Relaxed point defects in Ba3SrNb2O9 (P63/m)

Each is one defect in a periodic cell, named by the atoms that it adds and removes. Nearby atoms may have rearranged, and its site needn't be the most stable one. Unless it was free, the lattice is the bulk crystal's, which may come from another functional.

La in place of one Ba atom (Ba17LaNb12O54Sr6, charge -1), loosely relaxed in r2SCAN:
90
Lattice="9.1153 5.2627 0 0 10.5254 0 0 0 15.4985" pbc="T T T"
Sr 3.078 5.306 0.032
Sr 9.074 15.717 0.032
Sr 6.136 10.493 0.094
O 1.659 1.194 1.126
O 0.502 8.364 1.124
O 3.497 3.316 1.325
Ba 0.079 3.289 1.634
O 1.259 5.629 1.599
O 4.555 6.459 1.566
O 6.518 8.614 1.617
O 7.515 11.712 1.66
O 7.508 5.835 1.753
Ba 3.052 8.795 1.808
O 4.47 11 1.801
Ba 6.101 13.994 1.905
Nb 0.121 6.957 2.342
Nb 6.139 6.959 2.492
Nb 3.11 12.224 2.457
O 1.694 2.771 3.645
O 1.56 7.488 3.74
O 2.306 10.538 3.743
Ba 3.051 5.125 3.78
O 8.104 13.514 3.772
Ba 6.164 10.514 3.877
O 4.577 13.061 3.869
O 5.802 5.473 3.952
O 7.692 7.448 4.003
O 5.019 8.021 3.994
O 8.812 10.85 4.012
La 9.07 5.345 4.18
Nb 2.973 12.19 5.064
Nb 9.03 12.408 5.335
Nb 6.165 7.035 5.473
Ba 3.016 8.672 5.814
Ba 0.179 3.605 5.876
O 4.271 11.03 5.941
O 1.195 1.207 5.975
Ba 5.796 3.574 5.988
O 0.392 8.908 5.997
O 3.062 3.415 6.103
O 7.397 5.741 6.173
O 1.238 6.191 6.332
O 7.431 11.997 6.264
O 4.6 6.49 6.421
O 6.63 8.628 6.391
Sr 2.972 5.218 7.734
Sr 6.002 10.577 7.705
Sr 0.056 0.04 7.763
O 4.859 4.582 9.131
O 1.561 4.026 9.314
O 2.701 7.086 9.299
O 8.699 7.098 9.33
O 4.644 9.292 9.255
O 1.799 9.945 9.297
O 7.786 9.916 9.298
O 5.695 12.35 9.33
O 7.75 14.488 9.252
Ba 6.014 7.019 9.529
Ba 0.013 6.979 9.647
Ba 3.025 1.791 9.827
Nb 6.112 3.531 10.116
Nb 3.033 8.766 10.142
Nb 9.044 8.777 10.169
O 6.323 5.083 11.525
O 4.62 3.005 11.633
O 0.24 5.08 11.64
O 4.252 7.784 11.649
O 1.55 8.228 11.61
O 3.327 10.284 11.636
Ba 6.06 10.547 11.647
O 1.13 2.531 11.685
Ba 3.005 5.283 11.694
Ba 9.102 5.268 11.653
O 7.601 8.252 11.677
O 7.259 13.029 11.662
Nb 5.996 3.483 13.111
Nb 3.039 8.824 13.126
Nb 9.11 8.802 13.154
Ba 6.068 7.015 13.574
Ba 9.111 12.361 13.696
O 4.766 4.711 13.899
O 1.713 9.924 13.928
O 7.627 14.666 13.894
O 1.593 4.084 14.04
O 2.668 7.133 13.957
O 7.847 9.996 13.969
O 8.715 7.214 14.145
O 4.608 9.309 14.098
O 5.696 12.443 14.142
Ba 2.969 1.788 14.33

La in place of one Ba atom (Ba17LaNb12O54Sr6, atomic moments summing to 0.9 μB), loosely relaxed in r2SCAN:
90
Lattice="9.1153 5.2627 0 0 10.5254 0 0 0 15.4985" pbc="T T T"
Sr 0.026 0.075 0.036
Sr 2.988 5.27 0.038
Sr 6.131 10.448 0.036
O 0.444 8.516 1.33
O 4.119 11.125 1.319
O 4.569 6.577 1.42
O 3.459 3.442 1.523
O 7.435 11.783 1.55
O 1.27 1.544 1.551
O 1.086 5.584 1.568
O 7.424 5.837 1.627
O 6.772 8.695 1.62
Ba 6.093 3.565 1.751
Ba 3.078 8.728 1.808
Nb 3.03 1.775 2.332
Nb 9.099 12.243 2.341
La 9.096 8.756 2.354
Nb 6.136 7.017 2.481
O 5.815 5.376 3.838
O 1.458 7.483 3.8
O 4.829 8.115 3.814
O 2.705 10.778 3.785
O 4.459 12.806 3.806
O 7.941 13.227 3.822
O 1.791 2.842 3.886
Ba 3.076 5.249 3.914
O 7.754 7.611 3.943
Ba 6.071 10.546 3.926
O 8.804 10.635 3.895
Ba 9.096 15.762 3.93
Nb 3.004 1.77 5.331
Nb 0.002 6.974 5.346
Nb 6.091 7.021 5.259
Ba 6.08 3.537 5.845
Ba 3.073 8.746 5.841
O 4.443 6.476 6.137
O 4.278 11.135 6.148
O 1.408 1.217 6.204
O 3.419 3.406 6.207
O 1.267 5.855 6.212
O 7.341 5.865 6.195
O 0.374 8.648 6.176
O 6.38 8.691 6.211
Ba 9.053 8.748 6.198
O 7.487 11.764 6.206
Sr 3.079 5.284 7.738
Sr 6.027 10.541 7.741
Sr 9.108 15.743 7.739
O 8.71 7.151 9.142
O 7.923 9.941 9.129
O 1.626 3.966 9.17
O 4.799 4.637 9.321
O 2.676 7.113 9.294
O 4.657 9.301 9.314
O 1.769 9.918 9.316
O 5.74 12.37 9.317
O 7.688 14.576 9.316
Ba 6.066 7.01 9.601
Ba 9.108 12.297 9.639
Ba 3.053 12.275 9.653
Nb 0 3.513 10.062
Nb 6.076 3.513 10.181
Nb 3.034 8.771 10.171
O 0.265 5.057 11.544
O 7.646 8.233 11.539
Ba 0 0.006 11.647
O 1.203 2.507 11.554
Ba 3.04 5.263 11.643
Ba 6.077 10.528 11.65
O 4.612 2.947 11.673
O 6.327 5.058 11.669
O 4.235 7.763 11.66
O 1.563 8.234 11.663
O 3.312 10.32 11.664
O 7.296 13.048 11.674
Nb 0.006 3.511 13.053
Nb 3.04 8.778 13.154
Nb 6.079 14.03 13.167
Ba 3.063 1.769 13.691
Ba 6.076 6.993 13.683
Ba 9.101 12.295 13.675
O 1.629 4.067 13.884
O 8.771 7.094 13.882
O 7.829 9.911 13.873
O 4.795 4.625 14.027
O 2.643 7.136 14.038
O 4.67 9.255 14.018
O 1.807 9.947 14.017
O 5.753 12.367 14.041
O 7.68 14.588 14.044

La in place of one Ba atom (Ba17LaNb12O54Sr6, charge +1), loosely relaxed in r2SCAN:
90
Lattice="9.1153 5.2627 0 0 10.5254 0 0 0 15.4985" pbc="T T T"
Sr 0.033 0.086 0.011
Sr 2.949 5.245 0.011
Sr 6.139 10.452 0.012
O 4.569 6.633 1.313
O 0.427 8.509 1.311
O 4.123 11.156 1.31
O 1.255 1.535 1.586
O 3.433 3.472 1.572
O 1.084 5.575 1.589
O 7.377 5.812 1.579
O 6.783 8.668 1.584
O 7.427 11.752 1.582
Ba 6.079 14.031 1.691
Ba 3.041 8.767 1.763
Nb 3.026 1.778 2.34
Nb 6.112 7.013 2.341
Nb 9.101 12.248 2.342
La -0.001 3.502 2.406
O 5.839 5.512 3.815
O 1.465 7.489 3.783
O 4.937 8.042 3.784
O 2.718 10.771 3.782
O 4.462 12.82 3.812
O 7.938 13.235 3.819
O 1.776 2.836 3.911
Ba 3.064 5.248 3.93
O 7.651 7.569 3.917
Ba 6.079 10.545 3.928
O 8.81 10.635 3.915
Ba 9.093 15.772 3.928
Nb 3.004 1.772 5.339
Nb 0.002 6.973 5.343
Nb 6.115 7.033 5.343
Ba 3.043 8.768 5.833
Ba 6.077 14.03 5.819
O 4.464 6.506 6.143
O 0.374 8.663 6.147
O 4.29 11.134 6.135
O 1.417 1.199 6.211
O 3.416 3.412 6.206
O 1.291 5.881 6.211
O 7.33 5.853 6.205
O 6.414 8.691 6.221
O 7.49 11.771 6.208
Ba -0.001 3.505 6.344
Sr 3.096 5.293 7.758
Sr 0.002 10.458 7.759
Sr 6.021 10.558 7.759
O 1.604 3.941 9.09
O 8.688 7.173 9.078
O 7.942 9.943 9.085
O 4.797 4.633 9.334
O 2.676 7.109 9.305
O 4.662 9.292 9.31
O 1.777 9.917 9.312
O 5.744 12.369 9.327
O 7.69 14.583 9.333
Ba 6.067 7.003 9.641
Ba 3.057 12.276 9.646
Ba 9.109 12.297 9.643
Nb 0 3.509 10.044
Nb 6.078 3.51 10.194
Nb 3.039 8.771 10.174
O 1.204 2.507 11.516
O 0.266 5.053 11.515
O 7.646 8.227 11.514
Ba 3.043 5.267 11.645
Ba 0.001 10.521 11.648
Ba 6.074 10.529 11.647
O 4.614 2.944 11.685
O 6.323 5.057 11.685
O 4.24 7.764 11.665
O 1.566 8.233 11.666
O 3.312 10.316 11.667
O 7.294 13.048 11.685
Nb 0.002 3.508 13.025
Nb 3.039 8.771 13.158
Nb 6.078 14.033 13.177
Ba 6.071 6.994 13.658
Ba 3.064 12.285 13.664
Ba 9.101 12.295 13.658
O 1.628 4.058 13.853
O 8.777 7.09 13.856
O 7.827 9.905 13.851
O 2.64 7.128 14.038
O 4.665 9.25 14.032
O 1.812 9.94 14.032
O 4.8 4.622 14.056
O 5.752 12.373 14.063
O 7.681 14.584 14.056

La in place of one Ba atom (Ba17LaNb12O54Sr6, charge -3), loosely relaxed in r2SCAN:
90
Lattice="9.1153 5.2627 0 0 10.5254 0 0 0 15.4985" pbc="T T T"
Sr 3.048 5.294 0.045
Sr 0.028 10.401 0.035
Sr 5.989 10.548 0.03
La 8.966 8.657 0.723
O 6.701 8.57 1.222
O 0.447 8.399 1.332
O 1.35 1.479 1.38
O 1.007 5.514 1.413
O 7.43 5.784 1.547
O 4.472 6.592 1.464
O 4.161 11.153 1.483
O 3.485 3.465 1.561
O 7.395 11.745 1.602
Ba 6.111 3.529 1.884
Ba 3.063 8.757 1.892
Nb 2.96 1.835 2.384
Nb 9.105 12.1 2.367
Nb 6.151 6.997 2.48
O 5.793 5.312 3.799
O 1.503 7.468 3.762
O 7.695 7.651 3.779
O 4.805 8.222 3.774
O 2.696 10.769 3.836
O 1.908 2.773 3.907
Ba 3.052 5.224 3.892
Ba 9.094 5.329 3.881
Ba 6.103 10.539 3.887
O 8.802 10.788 3.944
O 4.532 12.793 3.876
O 7.967 13.321 3.855
Nb 6.081 7.037 5.095
Nb 0.008 7.093 5.359
Nb 3.087 12.266 5.372
Ba 9.075 8.757 5.727
Ba 6.088 3.629 5.898
Ba 3.14 8.727 5.878
O 7.42 5.916 6.087
O 4.434 6.435 6.08
O 6.431 8.732 6.113
O 0.473 8.766 6.148
O 1.259 5.912 6.201
O 4.339 11.091 6.197
O 1.467 1.285 6.267
O 3.454 3.385 6.274
O 7.543 11.908 6.323
Sr 3.027 5.27 7.732
Sr 9.078 5.341 7.728
Sr 6.15 10.482 7.735
O 2.646 7.141 9.217
O 4.644 9.28 9.223
O 1.769 9.942 9.237
O 5.636 12.374 9.238
O 7.692 14.486 9.201
O 4.845 4.694 9.251
O 1.617 4.131 9.455
O 8.8 7.062 9.469
O 7.761 9.886 9.48
Ba 2.944 1.81 9.612
Ba 9.113 12.189 9.638
Ba 6.137 7.071 9.677
Nb 3.02 8.795 10.085
Nb 6.069 14.019 10.087
Nb 9.109 8.774 10.422
O 4.591 2.971 11.6
O 6.339 5.036 11.598
Ba 3.072 5.293 11.623
O 4.207 7.768 11.592
O 1.551 8.245 11.587
O 3.309 10.315 11.582
Ba 6.021 10.536 11.618
O 7.268 13.03 11.586
Ba 9.101 15.753 11.624
O 1.321 2.39 11.779
O 0.292 5.216 11.8
O 7.474 8.169 11.825
Nb 9.113 8.765 13.031
Nb 6.062 3.526 13.073
Nb 3.028 8.759 13.064
Ba 3.023 1.761 13.724
Ba 9.087 12.255 13.75
O 4.634 9.311 13.943
O 1.764 9.915 13.913
O 5.75 12.369 13.933
O 7.677 14.576 13.948
O 4.786 4.633 13.961
Ba 6.09 7.04 13.954
O 2.665 7.105 13.953
O 1.586 3.898 14.236
O 8.696 7.161 14.269
O 7.958 9.92 14.278

La in place of one Ba atom (Ba17LaNb12O54Sr6, charge -2, atomic moments summing to 0.9 μB), loosely relaxed in r2SCAN:
90
Lattice="9.1153 5.2627 0 0 10.5254 0 0 0 15.4985" pbc="T T T"
La 9.112 8.767 0.565
O 1.331 1.482 1.361
O 1.08 5.664 1.354
O 6.699 8.626 1.358
O 4.547 6.591 1.487
O 0.398 8.543 1.479
O 4.17 11.162 1.494
O 3.448 3.486 1.573
O 7.378 5.794 1.577
O 7.403 11.762 1.58
Ba 3.037 8.769 1.903
Ba 6.078 14.032 1.928
Nb 2.93 1.835 2.357
Nb 6.202 7.067 2.355
Nb 9.098 12.138 2.353
O 1.5 7.488 3.801
O 4.916 8.075 3.808
O 2.697 10.74 3.811
O 1.893 2.758 3.896
Ba 3.054 5.226 3.881
Ba 9.08 5.267 3.879
O 5.786 5.468 3.877
O 7.522 7.506 3.894
Ba 6.098 10.55 3.877
O 8.815 10.78 3.893
O 4.525 12.799 3.88
O 7.924 13.304 3.879
Nb 6.041 6.994 5.347
Nb 0.003 7.059 5.345
Nb 3.074 12.254 5.349
Ba 0 3.509 5.712
Ba 3.041 8.767 5.941
Ba 6.077 14.031 6.058
O 1.429 1.234 6.191
O 1.264 5.883 6.176
O 7.297 5.875 6.249
O 4.391 6.487 6.168
O 0.396 8.738 6.169
O 6.429 8.666 6.191
O 4.337 11.076 6.167
O 3.419 3.372 6.259
O 7.527 11.792 6.256
Sr 2.987 5.223 7.791
Sr 9.105 5.325 7.791
Sr 6.136 10.503 7.79
O 4.839 4.69 9.225
O 2.639 7.139 9.196
O 4.655 9.254 9.208
O 1.809 9.938 9.215
O 5.671 12.385 9.208
O 7.71 14.511 9.213
O 1.614 4.097 9.438
O 8.809 7.08 9.44
O 7.799 9.88 9.438
Ba 3 1.806 9.62
Ba 6.137 7.027 9.625
Ba 9.088 12.222 9.624
Nb 3.036 8.773 10.087
Nb 6.075 3.511 10.164
Nb 9.113 8.773 10.409
O 4.504 2.918 11.566
O 6.36 5.166 11.568
Ba 3.078 5.287 11.595
O 4.223 7.765 11.581
O 1.572 8.243 11.584
O 3.315 10.306 11.583
Ba 0.001 10.474 11.593
Ba 6.03 10.554 11.591
O 7.369 12.968 11.567
O 1.307 2.389 11.776
O 0.317 5.201 11.778
O 7.484 8.208 11.777
Nb 6.076 3.51 12.938
Nb 9.114 8.769 12.99
Nb 3.036 8.772 13.069
Ba 3.083 1.78 13.665
Ba 6.074 6.967 13.665
Ba 9.07 12.302 13.671
O 4.766 4.614 13.88
O 4.66 9.276 13.944
O 1.789 9.925 13.944
O 5.772 12.354 13.892
O 7.685 14.607 13.891
O 2.663 7.118 13.952
O 1.586 3.898 14.268
O 8.658 7.198 14.269
O 7.982 9.946 14.276
Sr 3.13 5.305 15.47
Sr 5.989 10.583 15.47
Sr 9.108 15.682 15.47
